Relaxed structures: Cs4Li3AgTi2Te8

Biaxial strain was applied to Cs4Li3AgTi2Te8 in the (001) plane. Positive strain is tensile. Indices refer to the conventional cell of the ordered crystal (C2). The atoms and the rest of the lattice relaxed, so that the only stress is the imposed one.

Cs4Li3AgTi2Te8 (C2), relaxed in r2SCAN (VASP):
{"group": "C2", "cell": {"a": 13.237, "b": 13.397, "c": 8.234, "beta": 113.76}, "sites": [["Ag", "2a", 0, 0.0012, 0], ["Cs", "2b", 0, 0.132, 0.5], ["Cs", "2b", 0, 0.6283, 0.5], ["Cs", "4c", 0.2479, 0.8703, 0.497], ["Li", "2a", 0, 0.4974, 0], ["Li", "4c", 0.2474, 0.75, 0.0004], ["Te", "4c", 0.083, 0.884, 0.7976], ["Te", "4c", 0.0899, 0.3869, 0.8042], ["Te", "4c", 0.1851, 0.1178, 0.2008], ["Te", "4c", 0.1859, 0.6116, 0.1959], ["Ti", "4c", 0.2446, 0.0001, 0.9996]]}

Cs4Li3AgTi2Te8 (C2), -2% biaxial strain in the (001) plane, relaxed in r2SCAN (VASP):
{"group": "C2", "cell": {"a": 12.967, "b": 13.131, "c": 8.326, "beta": 112.9}, "sites": [["Ag", "2a", 0, 0.0003, 0], ["Cs", "2b", 0, 0.1306, 0.5], ["Cs", "2b", 0, 0.6279, 0.5], ["Cs", "4c", 0.2486, 0.8704, 0.497], ["Li", "2a", 0, 0.4998, 0], ["Li", "4c", 0.2492, 0.7503, 0.0021], ["Te", "4c", 0.0831, 0.8818, 0.7979], ["Te", "4c", 0.0876, 0.3863, 0.8041], ["Te", "4c", 0.1844, 0.1188, 0.2008], ["Te", "4c", 0.1853, 0.6131, 0.1971], ["Ti", "4c", 0.2451, 0, 0.9995]]}

Cs4Li3AgTi2Te8 (C2), -2% biaxial strain in the (001) plane, relaxed in PBEsol (VASP):
{"group": "C2", "cell": {"a": 12.724, "b": 12.917, "c": 8.135, "beta": 113.01}, "sites": [["Ag", "2a", 0, 0.0001, 0], ["Cs", "2b", 0, 0.1307, 0.5], ["Cs", "2b", 0, 0.6277, 0.5], ["Cs", "4c", 0.2489, 0.8709, 0.4974], ["Li", "2a", 0, 0.4998, 0], ["Li", "4c", 0.2496, 0.75, 0.0013], ["Te", "4c", 0.0803, 0.8807, 0.7933], ["Te", "4c", 0.0853, 0.3855, 0.7995], ["Te", "4c", 0.1837, 0.1197, 0.2058], ["Te", "4c", 0.1854, 0.6141, 0.2015], ["Ti", "4c", 0.2446, 0, 0.9995]]}

Cs4Li3AgTi2Te8 (C2), -1% biaxial strain in the (001) plane, relaxed in r2SCAN (VASP):
{"group": "C2", "cell": {"a": 13.099, "b": 13.265, "c": 8.277, "beta": 113.23}, "sites": [["Ag", "2a", 0, 0.0005, 0], ["Cs", "2b", 0, 0.1308, 0.5], ["Cs", "2b", 0, 0.6282, 0.5], ["Cs", "4c", 0.2482, 0.8703, 0.4968], ["Li", "2a", 0, 0.501, 0], ["Li", "4c", 0.2499, 0.7498, 0.0041], ["Te", "4c", 0.0838, 0.882, 0.7992], ["Te", "4c", 0.0882, 0.3872, 0.8044], ["Te", "4c", 0.1845, 0.1183, 0.2002], ["Te", "4c", 0.1862, 0.6123, 0.1977], ["Ti", "4c", 0.2449, 0.9999, 0.9994]]}

Cs4Li3AgTi2Te8 (C2), -1% biaxial strain in the (001) plane, relaxed in PBEsol (VASP):
{"group": "C2", "cell": {"a": 12.854, "b": 13.049, "c": 8.083, "beta": 113.43}, "sites": [["Ag", "2a", 0, 0.0002, 0], ["Cs", "2b", 0, 0.131, 0.5], ["Cs", "2b", 0, 0.6281, 0.5], ["Cs", "4c", 0.2488, 0.8705, 0.4978], ["Li", "2a", 0, 0.4996, 0], ["Li", "4c", 0.2496, 0.75, 0.001], ["Te", "4c", 0.0804, 0.8815, 0.7932], ["Te", "4c", 0.0861, 0.3861, 0.7994], ["Te", "4c", 0.1839, 0.1189, 0.206], ["Te", "4c", 0.1861, 0.6135, 0.2012], ["Ti", "4c", 0.2443, 0, 0.9996]]}

Cs4Li3AgTi2Te8 (C2), +1% biaxial strain in the (001) plane, relaxed in r2SCAN (VASP):
{"group": "C2", "cell": {"a": 13.364, "b": 13.533, "c": 8.19, "beta": 114.11}, "sites": [["Ag", "2a", 0, 0.0012, 0], ["Cs", "2b", 0, 0.1318, 0.5], ["Cs", "2b", 0, 0.6292, 0.5], ["Cs", "4c", 0.2469, 0.8704, 0.4964], ["Li", "2a", 0, 0.4973, 0], ["Li", "4c", 0.2497, 0.7496, 0.0031], ["Te", "4c", 0.0841, 0.884, 0.7995], ["Te", "4c", 0.0899, 0.388, 0.8028], ["Te", "4c", 0.1851, 0.1172, 0.2007], ["Te", "4c", 0.1867, 0.6109, 0.1957], ["Ti", "4c", 0.2447, 0.0001, 0.0003]]}

Cs4Li3AgTi2Te8 (C2), +1% biaxial strain in the (001) plane, relaxed in PBEsol (VASP):
{"group": "C2", "cell": {"a": 13.114, "b": 13.312, "c": 7.983, "beta": 114.25}, "sites": [["Ag", "2a", 0, 0.0003, 0], ["Cs", "2b", 0, 0.1317, 0.5], ["Cs", "2b", 0, 0.6286, 0.5], ["Cs", "4c", 0.2484, 0.87, 0.4981], ["Li", "2a", 0, 0.4994, 0], ["Li", "4c", 0.2497, 0.75, 0.0005], ["Te", "4c", 0.0806, 0.8829, 0.7934], ["Te", "4c", 0.0877, 0.3873, 0.7993], ["Te", "4c", 0.1842, 0.1175, 0.2064], ["Te", "4c", 0.1874, 0.6123, 0.2006], ["Ti", "4c", 0.2437, 0, 0.9998]]}

Cs4Li3AgTi2Te8 (C2), +2% biaxial strain in the (001) plane, relaxed in r2SCAN (VASP):
{"group": "C2", "cell": {"a": 13.496, "b": 13.667, "c": 8.145, "beta": 114.49}, "sites": [["Ag", "2a", 0, 0.0015, 0], ["Cs", "2b", 0, 0.1325, 0.5], ["Cs", "2b", 0, 0.6285, 0.5], ["Cs", "4c", 0.2467, 0.87, 0.4963], ["Li", "2a", 0, 0.497, 0], ["Li", "4c", 0.2473, 0.75, 0.0004], ["Te", "4c", 0.0835, 0.8853, 0.7983], ["Te", "4c", 0.0915, 0.388, 0.8042], ["Te", "4c", 0.1856, 0.1165, 0.2006], ["Te", "4c", 0.1871, 0.6103, 0.1955], ["Ti", "4c", 0.2443, 0.0001, 0.9997]]}

Cs4Li3AgTi2Te8 (C2), +2% biaxial strain in the (001) plane, relaxed in PBEsol (VASP):
{"group": "C2", "cell": {"a": 13.244, "b": 13.444, "c": 7.937, "beta": 114.65}, "sites": [["Ag", "2a", 0, 0.0004, 0], ["Cs", "2b", 0, 0.1323, 0.5], ["Cs", "2b", 0, 0.6288, 0.5], ["Cs", "4c", 0.2479, 0.8696, 0.4979], ["Li", "2a", 0, 0.4993, 0], ["Li", "4c", 0.2496, 0.75, 0.0004], ["Te", "4c", 0.0807, 0.8837, 0.7935], ["Te", "4c", 0.0885, 0.3879, 0.7993], ["Te", "4c", 0.1843, 0.1168, 0.2065], ["Te", "4c", 0.1881, 0.6116, 0.2003], ["Ti", "4c", 0.2434, 0, 0.9999]]}

Cs4Li3AgTi2Te8 (C2), +2% biaxial strain in the (001) plane, other dimensions held, relaxed in r2SCAN (VASP):
{"group": "C2", "cell": {"a": 13.496, "b": 13.667, "c": 8.264, "beta": 114.2}, "sites": [["Ag", "2a", 0, 0.0013, 0], ["Cs", "2b", 0, 0.1315, 0.5], ["Cs", "2b", 0, 0.6276, 0.5], ["Cs", "4c", 0.2462, 0.8712, 0.4958], ["Li", "2a", 0, 0.4973, 0], ["Li", "4c", 0.2479, 0.7498, 0.0008], ["Te", "4c", 0.0842, 0.8854, 0.8003], ["Te", "4c", 0.0921, 0.3886, 0.8053], ["Te", "4c", 0.1852, 0.1162, 0.1987], ["Te", "4c", 0.1876, 0.6099, 0.1942], ["Ti", "4c", 0.2441, 0.0001, 0.9998]]}

Cs4Li3AgTi2Te8 (C2), +2% biaxial strain in the (001) plane, other dimensions held, relaxed in PBEsol (VASP):
{"group": "C2", "cell": {"a": 13.244, "b": 13.444, "c": 8.058, "beta": 114.27}, "sites": [["Ag", "2a", 0, 0.0005, 0], ["Cs", "2b", 0, 0.131, 0.5], ["Cs", "2b", 0, 0.6276, 0.5], ["Cs", "4c", 0.2474, 0.8709, 0.4974], ["Li", "2a", 0, 0.4991, 0], ["Li", "4c", 0.2496, 0.75, 0.0005], ["Te", "4c", 0.0813, 0.8839, 0.7957], ["Te", "4c", 0.0897, 0.3884, 0.8006], ["Te", "4c", 0.184, 0.1166, 0.2043], ["Te", "4c", 0.1885, 0.6111, 0.199], ["Ti", "4c", 0.2432, 0, 0.9999]]}
